Relaxed structures: Amm2 BaTiO3(100) on Pa-3 RuTe2(100)

5 cells of BaTiO3(100) on 2 of RuTe2(100), with [031] along [011]; the film is strained by +1.3% and +1.0% in the plane and −0.5% along its normal. The learned potential PET-MAD placed the film on the substrate, for up to three pairs of terminations. DFT then relaxed up to 6 Å on each side of the interface, with the rest of the substrate held and the rest of the film rigid, and the same atoms of each slab alone.

The interface (25 Ba, 75 O, 28 Ru, 56 Te and 25 Ti atoms), relaxed in r2SCAN+rVV10:
209
Lattice="6.4169 6.4169 0 -6.4169 6.4169 0 0 0 56" pbc="T T F"
Te -0.855 2.361 7.133
Te -2.363 5.566 7.132
Te 4.054 5.566 7.132
Te -0.855 8.778 7.133
Ru -3.142 3.271 8.102
Ru -0.075 6.483 8.102
Ru 6.342 6.483 8.102
Ru -3.142 9.688 8.102
Te 0.813 4.051 8.679
Te -4.026 7.256 8.684
Te 2.391 7.256 8.684
Te 0.813 10.468 8.679
Te -0.832 0.839 10.371
Te -2.379 4.048 10.369
Te 4.038 4.048 10.369
Te -0.833 7.256 10.371
Ru -0.006 3.206 11.157
Ru -3.203 6.415 11.157
Ru 3.214 6.415 11.157
Ru -0.006 9.622 11.157
Te 2.395 2.395 11.971
Te -5.603 5.603 11.971
Te 0.814 5.603 11.971
Te 2.395 8.812 11.971
Te -0.814 2.395 13.552
Te -2.395 5.603 13.552
Te 4.022 5.603 13.552
Te -0.814 8.811 13.552
Ru 0 0 14.366
Ru -3.208 3.208 14.366
Ru 3.208 3.208 14.366
Ru 0 6.417 14.366
Te 0.814 4.022 15.18
Te -4.022 7.231 15.18
Te 2.395 7.231 15.18
Te 0.814 10.439 15.18
Te -0.814 0.814 16.76
Te -2.395 4.022 16.76
Te 4.022 4.022 16.76
Te -0.814 7.231 16.76
Ru 0 3.208 17.574
Ru -3.208 6.417 17.574
Ru 3.208 6.417 17.574
Ru 0 9.625 17.574
Te 2.395 2.395 18.388
Te -5.603 5.603 18.388
Te 0.814 5.603 18.388
Te 2.395 8.812 18.388
Te -0.814 2.395 19.969
Te -2.395 5.603 19.969
Te 4.022 5.603 19.969
Te -0.814 8.811 19.969
Ru 0 0 20.783
Ru -3.208 3.208 20.783
Ru 3.208 3.208 20.783
Ru 0 6.417 20.783
Te 0.814 4.022 21.597
Te -4.022 7.231 21.597
Te 2.395 7.231 21.597
Te 0.814 10.439 21.597
Te -0.822 0.822 23.173
Te -2.391 4.03 23.173
Te 4.025 4.029 23.173
Te -0.822 7.236 23.171
Ru 0 3.215 24.004
Ru -3.214 6.423 24.004
Ru 3.204 6.423 24.003
Ru -0.001 9.629 24
Te 2.386 2.386 24.786
Te 0.812 5.597 24.788
Te 2.393 8.807 24.786
Te 0.812 12.012 24.785
Te -0.817 2.386 26.443
Te -2.397 5.592 26.441
Te 4.027 5.59 26.431
Te -0.835 8.794 26.422
Ru 3.162 3.18 27.056
Ru -6.376 6.381 27.055
Ru 0.033 6.385 27.059
Ru 3.158 9.589 27.058
Te 0.866 4.112 27.983
Te -4.09 7.316 27.968
Te 2.333 7.312 27.963
Te 0.857 10.501 27.951
O 0.265 1.776 31.159
Ba 2.89 2.963 31.194
Ba -0.967 4.256 31.197
Ba -4.804 5.548 31.228
O 1.555 5.637 31.168
Ba 4.18 6.817 31.192
O -2.258 6.924 31.172
Ba 0.326 8.117 31.188
O 2.858 9.502 31.161
O -1.036 10.773 31.174
Ti 0.346 1.641 33.036
Ti 1.631 5.487 33.034
Ti -2.204 6.775 33.04
Ti 2.919 9.337 33.035
Ti -0.94 10.621 33.038
O -1.671 2.406 33.064
O 0.944 3.716 33.058
O -2.898 5.008 33.07
O 3.457 4.975 33.068
O -0.381 6.26 33.071
O 6.085 6.285 33.068
O -4.239 7.548 33.056
O 2.234 7.573 33.053
O -1.619 8.851 33.069
O 0.891 10.103 33.057
O 0.277 1.788 35.072
Ba 2.888 2.978 35.069
Ba -0.961 4.261 35.07
Ba -4.81 5.545 35.07
O 1.559 5.64 35.076
Ba 4.171 6.827 35.069
O -2.29 6.925 35.077
Ba 0.325 8.113 35.069
O 2.843 9.488 35.071
O -1.008 10.774 35.076
Ti 0.371 1.605 37.026
O -1.704 2.422 37.026
O 0.942 3.755 37.026
O -2.908 5.039 37.026
O 3.43 4.989 37.026
Ti 1.654 5.455 37.026
O -0.42 6.272 37.026
O 6.076 6.322 37.026
Ti -2.196 6.738 37.026
O -4.271 7.556 37.026
O 2.226 7.606 37.026
O -1.625 8.889 37.026
Ti 2.937 9.305 37.026
O 0.863 10.123 37.026
Ti -0.913 10.589 37.026
O 0.274 1.791 39.003
Ba 2.892 2.974 39.003
Ba -0.958 4.258 39.003
Ba -4.808 5.541 39.003
O 1.558 5.641 39.003
Ba 4.176 6.824 39.003
O -2.293 6.924 39.003
Ba 0.326 8.108 39.003
O 2.841 9.491 39.003
O -1.009 10.775 39.003
Ti 0.371 1.605 40.979
O -1.704 2.422 40.979
O 0.942 3.755 40.979
O -2.908 5.039 40.979
O 3.43 4.989 40.979
Ti 1.654 5.455 40.979
O -0.42 6.272 40.979
O 6.076 6.322 40.979
Ti -2.196 6.738 40.979
O -4.271 7.556 40.979
O 2.226 7.606 40.979
O -1.625 8.889 40.979
Ti 2.937 9.305 40.979
O 0.863 10.123 40.979
Ti -0.913 10.589 40.979
O 0.274 1.791 42.956
Ba 2.892 2.974 42.956
Ba -0.958 4.258 42.956
Ba -4.808 5.541 42.956
O 1.558 5.641 42.956
Ba 4.176 6.824 42.956
O -2.293 6.924 42.956
Ba 0.326 8.108 42.956
O 2.841 9.491 42.956
O -1.009 10.775 42.956
Ti 0.367 1.606 44.905
O -1.701 2.432 44.92
O 0.945 3.756 44.921
O -2.906 5.039 44.921
O 3.433 4.999 44.92
Ti 1.651 5.456 44.905
O -0.417 6.282 44.92
O 6.078 6.322 44.921
Ti -2.199 6.739 44.905
O -4.267 7.566 44.92
O 2.228 7.606 44.921
O -1.622 8.889 44.921
Ti 2.934 9.306 44.905
O 0.866 10.132 44.92
Ti -0.916 10.59 44.905
O 0.274 1.793 46.893
O 1.557 5.644 46.893
O -2.293 6.927 46.893
O 2.841 9.494 46.893
O -1.01 10.777 46.893
Ba 2.887 2.985 46.985
Ba -0.963 4.269 46.985
Ba -4.814 5.552 46.985
Ba 4.17 6.836 46.985
Ba 0.32 8.119 46.985
Ti 0.363 1.617 48.76
Ti 1.646 5.467 48.76
Ti -2.204 6.75 48.76
Ti 2.929 9.317 48.76
Ti -0.921 10.6 48.76
O -1.737 2.482 48.876
O 0.928 3.814 48.876
O 3.397 5.049 48.876
O -2.922 5.098 48.876
O -0.453 6.332 48.876
O 6.061 6.381 48.876
O -4.303 7.615 48.876
O 2.211 7.664 48.876
O -1.639 8.948 48.876
O 0.83 10.182 48.876

The strained slab of Amm2 BaTiO3(100) alone (25 Ba, 75 O and 25 Ti atoms), relaxed in r2SCAN+rVV10:
125
Lattice="6.4169 6.4169 0 -6.4169 6.4169 0 0 0 30.72" pbc="T T F"
O 0.266 1.796 6.498
O 1.549 5.646 6.498
O -2.301 6.929 6.498
O 2.833 9.496 6.498
O -1.017 10.78 6.498
Ba 2.881 2.974 6.558
Ba -0.969 4.258 6.558
Ba -4.819 5.541 6.558
Ba 4.165 6.824 6.558
Ba 0.315 8.108 6.558
Ti 0.339 1.643 8.38
O -1.682 2.412 8.398
O 0.94 3.724 8.398
O -2.911 5.007 8.398
O 3.452 4.979 8.398
Ti 1.623 5.493 8.38
O -0.398 6.262 8.398
O 6.073 6.291 8.398
Ti -2.228 6.776 8.38
O -4.248 7.545 8.398
O 2.223 7.574 8.398
O -1.627 8.857 8.398
Ti 2.906 9.343 8.38
O 0.885 10.112 8.398
Ti -0.944 10.627 8.38
O 0.267 1.793 10.402
Ba 2.88 2.982 10.419
Ba -0.971 4.266 10.419
Ba -4.821 5.549 10.419
O 1.551 5.643 10.402
Ba 4.163 6.833 10.419
O -2.3 6.927 10.402
Ba 0.313 8.116 10.419
O 2.834 9.493 10.402
O -1.016 10.777 10.402
Ti 0.362 1.609 12.367
O -1.713 2.426 12.367
O 0.933 3.76 12.367
O -2.917 5.043 12.367
O 3.421 4.993 12.367
Ti 1.645 5.459 12.367
O -0.429 6.277 12.367
O 6.067 6.327 12.367
Ti -2.205 6.743 12.367
O -4.279 7.56 12.367
O 2.217 7.61 12.367
O -1.634 8.893 12.367
Ti 2.928 9.309 12.367
O 0.854 10.127 12.367
Ti -0.922 10.593 12.367
O 0.265 1.795 14.344
Ba 2.883 2.978 14.344
Ba -0.967 4.262 14.344
Ba -4.817 5.545 14.344
O 1.549 5.645 14.344
Ba 4.167 6.828 14.344
O -2.302 6.929 14.344
Ba 0.317 8.112 14.344
O 2.832 9.495 14.344
O -1.018 10.779 14.344
Ti 0.362 1.609 16.32
O -1.713 2.426 16.32
O 0.933 3.76 16.32
O -2.917 5.043 16.32
O 3.421 4.993 16.32
Ti 1.645 5.459 16.32
O -0.429 6.277 16.32
O 6.067 6.327 16.32
Ti -2.205 6.743 16.32
O -4.279 7.56 16.32
O 2.217 7.61 16.32
O -1.634 8.893 16.32
Ti 2.928 9.309 16.32
O 0.854 10.127 16.32
Ti -0.922 10.593 16.32
O 0.265 1.795 18.297
Ba 2.883 2.978 18.297
Ba -0.967 4.262 18.297
Ba -4.817 5.545 18.297
O 1.549 5.645 18.297
Ba 4.167 6.828 18.297
O -2.302 6.929 18.297
Ba 0.317 8.112 18.297
O 2.832 9.495 18.297
O -1.018 10.779 18.297
Ti 0.358 1.61 20.246
Ti 1.642 5.46 20.246
Ti -2.208 6.744 20.246
Ti 2.925 9.31 20.246
Ti -0.925 10.594 20.246
O -1.71 2.436 20.261
O 0.936 3.76 20.262
O -2.915 5.043 20.262
O 3.424 5.003 20.261
O -0.426 6.286 20.261
O 6.069 6.327 20.262
O -4.276 7.57 20.261
O 2.219 7.61 20.262
O -1.631 8.893 20.262
O 0.857 10.137 20.261
O 0.265 1.798 22.234
O 1.548 5.648 22.234
O -2.302 6.931 22.234
O 2.832 9.498 22.234
O -1.018 10.781 22.234
Ba 2.878 2.99 22.326
Ba -0.972 4.273 22.326
Ba -4.822 5.556 22.326
Ba 4.161 6.84 22.326
Ba 0.311 8.123 22.326
Ti 0.354 1.621 24.101
Ti 1.637 5.471 24.101
Ti -2.213 6.754 24.101
Ti 2.92 9.321 24.101
Ti -0.93 10.604 24.101
O -1.746 2.486 24.217
O 0.919 3.818 24.218
O -2.931 5.102 24.218
O 3.388 5.053 24.217
O -0.462 6.336 24.217
O 6.052 6.385 24.218
O -4.312 7.62 24.217
O 2.202 7.669 24.218
O -1.648 8.952 24.218
O 0.821 10.186 24.217

The interface (25 Ba, 75 O, 28 Ru, 56 Te and 25 Ti atoms), relaxed in r2SCAN+rVV10:
209
Lattice="6.4169 6.4169 0 -6.4169 6.4169 0 0 0 56" pbc="T T F"
Te -0.855 2.361 7.367
Te -2.363 5.566 7.366
Te 4.054 5.566 7.366
Te -0.855 8.778 7.367
Ru -3.142 3.271 8.336
Ru -0.075 6.483 8.336
Ru 6.342 6.483 8.336
Ru -3.142 9.688 8.336
Te 0.813 4.051 8.913
Te -4.026 7.256 8.918
Te 2.391 7.256 8.918
Te 0.813 10.468 8.913
Te -0.832 0.839 10.605
Te -2.379 4.048 10.603
Te 4.038 4.048 10.603
Te -0.833 7.256 10.605
Ru -0.006 3.206 11.391
Ru -3.203 6.415 11.391
Ru 3.214 6.415 11.391
Ru -0.006 9.622 11.391
Te 2.395 2.395 12.205
Te -5.603 5.603 12.205
Te 0.814 5.603 12.205
Te 2.395 8.812 12.205
Te -0.814 2.395 13.786
Te -2.395 5.603 13.786
Te 4.022 5.603 13.786
Te -0.814 8.811 13.786
Ru 0 0 14.6
Ru -3.208 3.208 14.6
Ru 3.208 3.208 14.6
Ru 0 6.417 14.6
Te 0.814 4.022 15.413
Te -4.022 7.231 15.413
Te 2.395 7.231 15.413
Te 0.814 10.439 15.413
Te -0.814 0.814 16.994
Te -2.395 4.022 16.994
Te 4.022 4.022 16.994
Te -0.814 7.231 16.994
Ru 0 3.208 17.808
Ru -3.208 6.417 17.808
Ru 3.208 6.417 17.808
Ru 0 9.625 17.808
Te 2.395 2.395 18.622
Te -5.603 5.603 18.622
Te 0.814 5.603 18.622
Te 2.395 8.812 18.622
Te -0.814 2.395 20.203
Te -2.395 5.603 20.203
Te 4.022 5.603 20.203
Te -0.814 8.811 20.203
Ru 0 0 21.017
Ru -3.208 3.208 21.017
Ru 3.208 3.208 21.017
Ru 0 6.417 21.017
Te 0.814 4.022 21.83
Te -4.022 7.231 21.83
Te 2.395 7.231 21.83
Te 0.814 10.439 21.83
Te -0.817 0.816 23.416
Te -2.382 4.026 23.405
Te -0.817 7.233 23.405
Te -2.393 10.439 23.414
Ru 0.006 3.212 24.244
Ru -3.207 6.416 24.221
Ru 3.205 6.419 24.244
Ru 0.006 9.624 24.221
Te 0.816 5.595 25.024
Te -4.021 8.793 25.031
Te 2.4 8.81 25.013
Te 0.825 12.001 25.015
Te -0.812 2.365 26.687
Te -2.394 5.587 26.665
Te 4.04 5.572 26.684
Te -0.809 8.787 26.663
Ru -6.359 6.369 27.276
Ru 0.037 6.369 27.307
Ru -3.243 9.563 27.299
Ru 3.169 9.583 27.294
Te 2.323 7.311 28.145
Te 0.895 4.077 28.18
Te -4.064 7.274 28.205
Te 0.879 10.505 28.182
O 0.602 1.595 30.893
O -1.998 6.694 30.916
O 4.424 6.658 30.92
O 0.45 7.967 30.894
O -3.325 9.242 30.891
O 3.183 9.326 30.886
Ti 1.32 3.242 30.994
O -0.785 4.134 30.99
O -4.655 5.388 30.972
O 1.933 5.447 30.968
Ti 2.669 7.081 30.994
Ti -1.291 8.379 31.048
O -0.723 10.55 31.006
Ti -2.526 4.575 31.06
Ti -0.01 12.209 31.065
Ba -1.289 2.077 32.817
Ba 3.817 4.611 32.849
Ba 0.011 5.919 32.816
Ba -3.885 7.189 32.832
Ba 1.275 9.736 32.804
O 1.232 3.425 32.898
O -2.641 4.718 32.919
O 2.531 7.316 32.904
O -1.365 8.532 32.903
O -0.074 12.434 32.915
O 0.612 1.538 34.879
Ti 1.313 3.245 34.883
O -0.743 4.066 34.875
Ti -2.531 4.528 34.898
O -4.601 5.348 34.879
O 1.899 5.393 34.87
O 4.393 6.631 34.883
O -1.955 6.666 34.887
Ti 2.61 7.102 34.878
O 0.532 7.917 34.877
Ti -1.253 8.37 34.901
O -3.313 9.196 34.882
O 3.185 9.239 34.888
O -0.671 10.516 34.873
Ti 0.029 12.224 34.9
Ba -1.291 2.045 36.844
O 1.224 3.428 36.844
Ba 3.842 4.611 36.844
O -2.626 4.712 36.844
Ba -0.008 5.895 36.844
Ba -3.858 7.178 36.844
O 2.507 7.278 36.844
O -1.343 8.562 36.844
Ba 1.276 9.745 36.844
O -0.059 12.412 36.844
O 0.609 1.543 38.821
Ti 1.321 3.242 38.82
O -0.754 4.06 38.821
Ti -2.53 4.526 38.82
O -4.604 5.343 38.821
O 1.892 5.393 38.821
O 4.38 6.626 38.821
O -1.958 6.676 38.821
Ti 2.604 7.092 38.82
O 0.53 7.91 38.821
Ti -1.246 8.376 38.82
O -3.321 9.193 38.821
O 3.176 9.243 38.821
O -0.675 10.526 38.821
Ti 0.037 12.226 38.82
Ba -1.291 2.045 40.798
O 1.224 3.428 40.798
Ba 3.842 4.611 40.798
O -2.626 4.712 40.798
Ba -0.008 5.895 40.798
Ba -3.858 7.178 40.798
O 2.507 7.278 40.798
O -1.343 8.562 40.798
Ba 1.276 9.745 40.798
O -0.059 12.412 40.798
O 0.609 1.543 42.774
Ti 1.321 3.242 42.774
O -0.754 4.06 42.774
Ti -2.53 4.526 42.774
O -4.604 5.343 42.774
O 1.892 5.393 42.774
O 4.38 6.626 42.774
O -1.958 6.676 42.774
Ti 2.604 7.092 42.774
O 0.53 7.91 42.774
Ti -1.246 8.376 42.774
O -3.321 9.193 42.774
O 3.176 9.243 42.774
O -0.675 10.526 42.774
Ti 0.037 12.226 42.774
Ba -1.292 2.045 44.726
O 1.225 3.43 44.733
Ba 3.842 4.612 44.726
O -2.625 4.714 44.733
Ba -0.008 5.895 44.726
Ba -3.859 7.179 44.726
O 2.508 7.28 44.733
O -1.342 8.564 44.733
Ba 1.275 9.746 44.726
O -0.058 12.414 44.733
O 0.615 1.509 46.744
O -0.724 4.047 46.744
O -4.574 5.33 46.744
O 1.898 5.359 46.744
O -1.952 6.642 46.744
O 4.41 6.614 46.744
O 0.56 7.897 46.744
O -3.29 9.18 46.744
O 3.181 9.209 46.744
O -0.669 10.492 46.744
Ti 1.302 3.276 46.758
Ti -2.548 4.56 46.758
Ti 2.585 7.126 46.758
Ti -1.265 8.41 46.758
Ti 0.019 12.26 46.758
Ba -1.284 2.035 48.583
O 1.221 3.436 48.637
Ba 3.85 4.602 48.583
O -2.629 4.719 48.637
Ba 0 5.885 48.583
Ba -3.851 7.168 48.583
O 2.505 7.286 48.637
O -1.345 8.569 48.637
Ba 1.283 9.735 48.583
O -0.062 12.419 48.637

The strained slab of Amm2 BaTiO3(100) alone (25 Ba, 75 O and 25 Ti atoms), relaxed in r2SCAN+rVV10:
125
Lattice="6.4169 6.4169 0 -6.4169 6.4169 0 0 0 30.72" pbc="T T F"
O 0.598 1.593 6.511
O -0.78 4.113 6.511
O -4.63 5.396 6.511
O 1.882 5.444 6.511
O -1.968 6.727 6.511
O 4.354 6.68 6.511
O 0.504 7.963 6.511
O -3.346 9.246 6.511
O 3.165 9.294 6.511
O -0.685 10.577 6.511
Ti 1.317 3.247 6.622
Ti -2.533 4.53 6.622
Ti 2.6 7.097 6.622
Ti -1.25 8.381 6.622
Ti 0.033 12.231 6.622
Ba -1.295 2.053 8.391
Ba 3.839 4.62 8.391
Ba -0.011 5.903 8.391
Ba -3.862 7.186 8.391
Ba 1.272 9.753 8.391
O 1.228 3.424 8.482
O -2.622 4.708 8.482
O 2.511 7.274 8.482
O -1.339 8.558 8.482
O -0.055 12.408 8.482
O 0.619 1.53 10.458
Ti 1.322 3.235 10.474
O -0.742 4.059 10.458
Ti -2.528 4.518 10.474
O -4.592 5.342 10.458
O 1.902 5.381 10.458
O 4.392 6.625 10.458
O -1.948 6.664 10.458
Ti 2.606 7.085 10.474
O 0.542 7.909 10.458
Ti -1.244 8.369 10.474
O -3.308 9.192 10.458
O 3.185 9.231 10.458
O -0.665 10.514 10.458
Ti 0.039 12.219 10.474
Ba -1.286 2.037 12.423
O 1.229 3.42 12.423
Ba 3.848 4.604 12.423
O -2.621 4.704 12.423
Ba -0.003 5.887 12.423
Ba -3.853 7.17 12.423
O 2.513 7.271 12.423
O -1.337 8.554 12.423
Ba 1.281 9.737 12.423
O -0.054 12.404 12.423
O 0.614 1.535 14.399
Ti 1.326 3.234 14.399
O -0.749 4.052 14.399
Ti -2.524 4.518 14.399
O -4.599 5.335 14.399
O 1.897 5.385 14.399
O 4.385 6.619 14.399
O -1.953 6.668 14.399
Ti 2.609 7.085 14.399
O 0.535 7.902 14.399
Ti -1.241 8.368 14.399
O -3.315 9.185 14.399
O 3.181 9.235 14.399
O -0.669 10.519 14.399
Ti 0.042 12.218 14.399
Ba -1.286 2.037 16.376
O 1.229 3.42 16.376
Ba 3.848 4.604 16.376
O -2.621 4.704 16.376
Ba -0.003 5.887 16.376
Ba -3.853 7.17 16.376
O 2.513 7.271 16.376
O -1.337 8.554 16.376
Ba 1.281 9.737 16.376
O -0.054 12.404 16.376
O 0.614 1.535 18.353
Ti 1.326 3.234 18.352
O -0.749 4.052 18.353
Ti -2.524 4.518 18.352
O -4.599 5.335 18.353
O 1.897 5.385 18.353
O 4.385 6.619 18.353
O -1.953 6.668 18.353
Ti 2.609 7.085 18.352
O 0.535 7.902 18.353
Ti -1.241 8.368 18.352
O -3.315 9.185 18.353
O 3.181 9.235 18.353
O -0.669 10.519 18.353
Ti 0.042 12.218 18.352
Ba -1.287 2.037 20.305
O 1.23 3.422 20.311
Ba 3.847 4.604 20.305
O -2.62 4.706 20.311
Ba -0.003 5.888 20.305
Ba -3.853 7.171 20.305
O 2.514 7.272 20.311
O -1.336 8.556 20.311
Ba 1.28 9.738 20.305
O -0.053 12.406 20.311
O 0.62 1.501 22.323
Ti 1.307 3.269 22.337
O -0.718 4.039 22.322
Ti -2.543 4.552 22.337
O -4.568 5.322 22.322
O 1.903 5.351 22.323
O -1.947 6.634 22.323
O 4.415 6.606 22.322
Ti 2.591 7.119 22.337
O 0.565 7.889 22.322
Ti -1.26 8.402 22.337
O -3.285 9.173 22.322
O 3.187 9.201 22.323
O -0.663 10.485 22.323
Ti 0.024 12.252 22.337
Ba -1.279 2.027 24.161
O 1.227 3.428 24.216
Ba 3.855 4.594 24.161
O -2.623 4.711 24.216
Ba 0.005 5.877 24.161
Ba -3.845 7.161 24.161
O 2.51 7.278 24.216
O -1.34 8.562 24.216
Ba 1.288 9.727 24.161
O -0.057 12.412 24.216
